Relaxed crystal structures

CuGa4As3Se2 (I-4m2), relaxed in HSE06:
{"group": "I-4m2", "cell": {"a": 3.994, "c": 28.378}, "sites": [["Cu", "2a", 0, 0, 0], ["Ga", "4e", 0, 0, 0.4004], ["Ga", "4e", 0, 0, 0.1997], ["As", "4f", 0, 0.5, 0.1495], ["As", "2d", 0, 0.5, 0.75], ["Se", "4f", 0, 0.5, 0.549]]}

CuNbMo2Se6 (Cmc21), relaxed in HSE06:
{"group": "Cmc2_1", "cell": {"a": 10.11, "b": 5.824, "c": 13.822}, "sites": [["Cu", "4a", 0, 0.3294, 0.458], ["Nb", "4a", 0, 0.3227, 0.2471], ["Mo", "8b", 0.3309, 0.3309, 0.2432], ["Se", "4a", 0, 0.6812, 0.362], ["Se", "4a", 0, 0.6646, 0.1278], ["Se", "8b", 0.3232, 0.6518, 0.3647], ["Se", "8b", 0.3321, 0.6608, 0.1253]]}

CuGe3SbSe5 (P3m1), relaxed in HSE06:
{"group": "P3m1", "cell": {"a": 4.01, "c": 16.428}, "sites": [["Se", "1a", 0, 0, 0], ["Sb", "1c", "2/3", "1/3", 0.0957], ["Se", "1b", "1/3", "2/3", 0.2058], ["Ge", "1a", 0, 0, 0.31], ["Se", "1c", "2/3", "1/3", 0.4021], ["Ge", "1b", "1/3", "2/3", 0.508], ["Se", "1a", 0, 0, 0.5986], ["Ge", "1c", "2/3", "1/3", 0.7034], ["Se", "1b", "1/3", "2/3", 0.7977], ["Cu", "1a", 0, 0, 0.8517]]}

CuSc2AsSe2 (R3m), relaxed in HSE06:
{"group": "R3m", "cell": {"a": 3.9, "c": 28.692}, "sites": [["Se", "3a", 0, 0, 0], ["Sc", "3a", 0, 0, 0.3827], ["As", "3a", 0, 0, 0.7736], ["Sc", "3a", 0, 0, 0.1604], ["Se", "3a", 0, 0, 0.5492], ["Cu", "3a", 0, 0, 0.9168]]}

BiCuSn3Se5 (P3m1), relaxed in HSE06:
{"group": "P3m1", "cell": {"a": 4.212, "c": 17.163}, "sites": [["Se", "1a", 0, 0, 0], ["Bi", "1c", "2/3", "1/3", 0.0895], ["Se", "1b", "1/3", "2/3", 0.1959], ["Sn", "1a", 0, 0, 0.3042], ["Se", "1c", "2/3", "1/3", 0.4015], ["Sn", "1b", "1/3", "2/3", 0.5112], ["Se", "1a", 0, 0, 0.6072], ["Sn", "1c", "2/3", "1/3", 0.717], ["Se", "1b", "1/3", "2/3", 0.8173], ["Cu", "1a", 0, 0, 0.8554]]}

Pb3CuSbSe5 (P3m1), relaxed in HSE06:
{"group": "P3m1", "cell": {"a": 4.232, "c": 17.421}, "sites": [["Se", "1a", 0, 0, 0], ["Sb", "1c", "2/3", "1/3", 0.0826], ["Se", "1b", "1/3", "2/3", 0.1817], ["Pb", "1a", 0, 0, 0.2931], ["Se", "1c", "2/3", "1/3", 0.3941], ["Pb", "1b", "1/3", "2/3", 0.5058], ["Se", "1a", 0, 0, 0.6059], ["Pb", "1c", "2/3", "1/3", 0.7175], ["Se", "1b", "1/3", "2/3", 0.8227], ["Cu", "1a", 0, 0, 0.8563]]}

Pb4CuSe4Br (P3m1), relaxed in HSE06:
{"group": "P3m1", "cell": {"a": 4.312, "c": 17.666}, "sites": [["Br", "1a", 0, 0, 0], ["Pb", "1c", "2/3", "1/3", 0.1058], ["Se", "1b", "1/3", "2/3", 0.2022], ["Pb", "1a", 0, 0, 0.3118], ["Se", "1c", "2/3", "1/3", 0.4075], ["Pb", "1b", "1/3", "2/3", 0.517], ["Se", "1a", 0, 0, 0.6126], ["Pb", "1c", "2/3", "1/3", 0.7221], ["Se", "1b", "1/3", "2/3", 0.8238], ["Cu", "1a", 0, 0, 0.8499]]}

Pb4CuSe4Br (P3m1), relaxed in HSEsol:
{"group": "P3m1", "cell": {"a": 4.254, "c": 17.43}, "sites": [["Br", "1a", 0, 0, 0], ["Pb", "1c", "2/3", "1/3", 0.1065], ["Se", "1b", "1/3", "2/3", 0.2036], ["Pb", "1a", 0, 0, 0.3132], ["Se", "1c", "2/3", "1/3", 0.4096], ["Pb", "1b", "1/3", "2/3", 0.519], ["Se", "1a", 0, 0, 0.6152], ["Pb", "1c", "2/3", "1/3", 0.7248], ["Se", "1b", "1/3", "2/3", 0.8275], ["Cu", "1a", 0, 0, 0.8517]]}

Pb4CuSe4Cl (P3m1), relaxed in HSEsol:
{"group": "P3m1", "cell": {"a": 4.25, "c": 17.126}, "sites": [["Cl", "1a", 0, 0, 0], ["Pb", "1c", "2/3", "1/3", 0.0972], ["Se", "1b", "1/3", "2/3", 0.1958], ["Pb", "1a", 0, 0, 0.3083], ["Se", "1c", "2/3", "1/3", 0.406], ["Pb", "1b", "1/3", "2/3", 0.5182], ["Se", "1a", 0, 0, 0.6157], ["Pb", "1c", "2/3", "1/3", 0.728], ["Se", "1b", "1/3", "2/3", 0.8316], ["Cu", "1a", 0, 0, 0.8582]]}

Pb4CuSe4I (P3m1), relaxed in HSEsol:
{"group": "P3m1", "cell": {"a": 4.268, "c": 17.781}, "sites": [["I", "1a", 0, 0, 0], ["Pb", "1c", "2/3", "1/3", 0.1182], ["Se", "1b", "1/3", "2/3", 0.2131], ["Pb", "1a", 0, 0, 0.3191], ["Se", "1c", "2/3", "1/3", 0.4139], ["Pb", "1b", "1/3", "2/3", 0.5197], ["Se", "1a", 0, 0, 0.6145], ["Pb", "1c", "2/3", "1/3", 0.7205], ["Se", "1b", "1/3", "2/3", 0.8216], ["Cu", "1a", 0, 0, 0.8455]]}

CuSn4Se4I (P3m1), relaxed in HSEsol:
{"group": "P3m1", "cell": {"a": 4.198, "c": 17.388}, "sites": [["I", "1a", 0, 0, 0], ["Sn", "1c", "2/3", "1/3", 0.1204], ["Se", "1b", "1/3", "2/3", 0.2137], ["Sn", "1a", 0, 0, 0.3201], ["Se", "1c", "2/3", "1/3", 0.4127], ["Sn", "1b", "1/3", "2/3", 0.5189], ["Se", "1a", 0, 0, 0.6111], ["Sn", "1c", "2/3", "1/3", 0.7172], ["Se", "1b", "1/3", "2/3", 0.8154], ["Cu", "1a", 0, 0, 0.8445]]}

Pb5Cu2Se6 (R-3m), relaxed in HSEsol:
{"group": "R-3m", "cell": {"a": 4.237, "c": 63.492}, "sites": [["Pb", "3a", 0, 0, 0], ["Se", "6c", 0, 0, 0.3615], ["Pb", "6c", 0, 0, 0.7231], ["Se", "6c", 0, 0, 0.0847], ["Pb", "6c", 0, 0, 0.4462], ["Se", "6c", 0, 0, 0.8085], ["Cu", "6c", 0, 0, 0.1526]]}

Pb5Cu2Se6 (C2/m), relaxed in HSE06:
{"group": "C2/m", "cell": {"a": 7.474, "b": 4.284, "c": 21.569, "beta": 97.85}, "sites": [["Pb", "2a", 0, 0, 0], ["Pb", "4i", 0.2631, 0, 0.8308], ["Pb", "4i", 0.4765, 0, 0.3386], ["Cu", "4i", 0.1926, 0, 0.46], ["Se", "4i", 0.0982, 0, 0.254], ["Se", "4i", 0.1685, 0, 0.5744], ["Se", "4i", 0.3661, 0, 0.0847]]}

Pb5Cu2Se6 (R-3m), relaxed in HSE06:
{"group": "R-3m", "cell": {"a": 4.304, "c": 127.853}, "sites": [["Se", "3a", 0, 0, 0], ["Cu", "6c", 0, 0, 0.6722], ["Cu", "6c", 0, 0, 0.0199], ["Se", "6c", 0, 0, 0.6917], ["Pb", "6c", 0, 0, 0.3729], ["Se", "6c", 0, 0, 0.0537], ["Pb", "6c", 0, 0, 0.7345], ["Se", "6c", 0, 0, 0.4153], ["Pb", "6c", 0, 0, 0.0961], ["Se", "6c", 0, 0, 0.7769], ["Pb", "6c", 0, 0, 0.4576], ["Se", "6c", 0, 0, 0.1384], ["Pb", "6c", 0, 0, 0.8192], ["Se", "3b", 0, 0, 0.5]]}

Pb5Cu2Se6 (P4mm), relaxed in HSE06:
{"group": "P4mm", "cell": {"a": 4.336, "c": 18.877}, "sites": [["Cu", "2c", 0.5, 0, 0], ["Se", "1a", 0, 0, 0.1], ["Pb", "1b", 0.5, 0.5, 0.1293], ["Se", "1b", 0.5, 0.5, 0.2849], ["Pb", "1a", 0, 0, 0.2936], ["Se", "1a", 0, 0, 0.4455], ["Pb", "1b", 0.5, 0.5, 0.4596], ["Se", "1b", 0.5, 0.5, 0.6153], ["Pb", "1a", 0, 0, 0.6266], ["Se", "1a", 0, 0, 0.7776], ["Pb", "1b", 0.5, 0.5, 0.7871], ["Se", "1b", 0.5, 0.5, 0.9466]]}

Pb5Cu2Se6 (Cm), relaxed in HSE06:
{"group": "Cm", "cell": {"a": 6.133, "b": 6.169, "c": 18.896, "beta": 91.22}, "sites": [["Cu", "4b", 0.77, 0.2042, 0], ["Se", "2a", 0.8686, 0, 0.112], ["Pb", "2a", 0.3807, 0, 0.1323], ["Se", "2a", 0.384, 0, 0.2876], ["Pb", "2a", 0.8831, 0, 0.2985], ["Se", "2a", 0.8945, 0, 0.4502], ["Pb", "2a", 0.3959, 0, 0.4636], ["Se", "2a", 0.4064, 0, 0.6185], ["Pb", "2a", 0.9073, 0, 0.6305], ["Se", "2a", 0.9161, 0, 0.7815], ["Pb", "2a", 0.4218, 0, 0.7912], ["Se", "2a", 0.456, 0, 0.9496]]}
